Relaxed structures: In2Se3-tet on BiI3

In the stack, the two sheets are strained by up to about 3% to share a cell.

The stack (Bi8I24In26Se39), relaxed in r2SCAN+rVV10:
97
Lattice="14.8426 0 0 -7.4213 12.8541 0 0 0 28.0044" pbc="T T F"
I 12.362 0.005 6.963
I 1.246 2.143 6.962
I 8.662 2.151 6.969
I -2.469 4.279 6.967
I 4.955 4.277 6.969
I 1.231 6.427 6.963
I 8.65 6.428 6.969
I -2.475 8.575 6.963
I 4.949 8.577 6.967
I 1.238 10.708 6.963
I 8.659 10.706 6.963
I -2.479 12.849 6.967
Bi 3.71 2.14 8.808
Bi 11.132 2.142 8.811
Bi -0.001 4.282 8.799
Bi 7.422 4.283 8.811
Bi -0.001 8.571 8.79
Bi 7.423 8.57 8.809
Bi -3.713 10.713 8.806
Bi 3.713 10.716 8.801
I 2.49 4.284 10.637
I -1.226 6.412 10.635
I 2.468 8.585 10.633
I 9.886 0.01 10.652
I -1.227 2.139 10.655
I 6.181 2.152 10.674
I 9.895 4.275 10.673
I 6.197 6.437 10.666
I 9.886 8.564 10.66
I -1.254 10.701 10.652
I 6.176 10.719 10.66
I -4.944 12.85 10.669
Se 0.308 0.169 14.289
Se 4.306 1.159 14.292
Se 8.304 2.145 14.288
Se 12.292 3.141 14.298
Se 1.438 4.126 14.314
Se 5.441 5.106 14.296
Se 9.442 6.107 14.29
Se -1.407 7.101 14.323
Se 2.596 8.072 14.328
Se 6.592 9.061 14.296
Se -4.252 10.065 14.297
Se -0.249 11.05 14.31
Se 3.743 12.029 14.301
In 6.59 0.504 15.495
In 10.584 1.488 15.493
In -0.268 2.473 15.498
In 3.733 3.462 15.497
In 7.73 4.453 15.489
In -3.121 5.44 15.499
In 0.878 6.429 15.508
In 4.886 7.416 15.502
In 8.875 8.41 15.494
In -1.974 9.407 15.503
In 2.029 10.391 15.503
In 6.021 11.371 15.495
In -4.827 12.367 15.493
Se 6.59 0.502 18.016
Se 10.586 1.489 18.014
Se -0.263 2.475 18.018
Se 3.734 3.465 18.017
Se 7.731 4.455 18.01
Se -3.118 5.445 18.018
Se 0.879 6.431 18.025
Se 4.88 7.421 18.02
Se 8.875 8.411 18.015
Se -1.973 9.402 18.021
Se 2.026 10.388 18.021
Se 6.022 11.376 18.016
Se -4.828 12.366 18.014
In 12.871 0.826 19.682
In 2.025 1.819 19.682
In 6.02 2.807 19.681
In 10.017 3.797 19.68
In -0.832 4.782 19.682
In 3.164 5.774 19.683
In 7.16 6.764 19.68
In -3.689 7.749 19.682
In 0.308 8.738 19.68
In 4.305 9.729 19.681
In 8.302 10.72 19.681
In -2.543 11.705 19.681
In 1.448 12.694 19.679
Se 0.312 0.171 20.963
Se 4.307 1.158 20.962
Se 8.304 2.149 20.961
Se 12.299 3.135 20.962
Se 1.452 4.124 20.963
Se 5.449 5.113 20.961
Se 9.442 6.102 20.962
Se -1.404 7.09 20.962
Se 2.593 8.081 20.962
Se 6.59 9.07 20.963
Se -4.258 10.058 20.962
Se -0.261 11.046 20.963
Se 3.734 12.036 20.961
